Relaxed structures from a DFT study of Ru (P63/mmc)

They can include metastable forms and reference structures, such as a clean host or a free molecule. Learned potentials proposed many of the starting structures, and made any amorphous part.

A crystal (Ru2), relaxed in rev-vdW-DF2:
{"group": "P6_3/mmc", "cell": {"a": 2.711, "c": 4.276}, "sites": [["Ru", "2c", "1/3", "2/3", 0.25]]}

A crystal (Ru2), relaxed in r2SCAN+rVV10:
{"group": "P6_3/mmc", "cell": {"a": 2.697, "c": 4.252}, "sites": [["Ru", "2c", "1/3", "2/3", 0.25]]}

A crystal (Ru2), relaxed in optB88-vdW:
{"group": "P6_3/mmc", "cell": {"a": 2.725, "c": 4.296}, "sites": [["Ru", "2c", "1/3", "2/3", 0.25]]}

A crystal (Ru2), relaxed in RPBE:
{"group": "P6_3/mmc", "cell": {"a": 2.735, "c": 4.311}, "sites": [["Ru", "2c", "1/3", "2/3", 0.25]]}
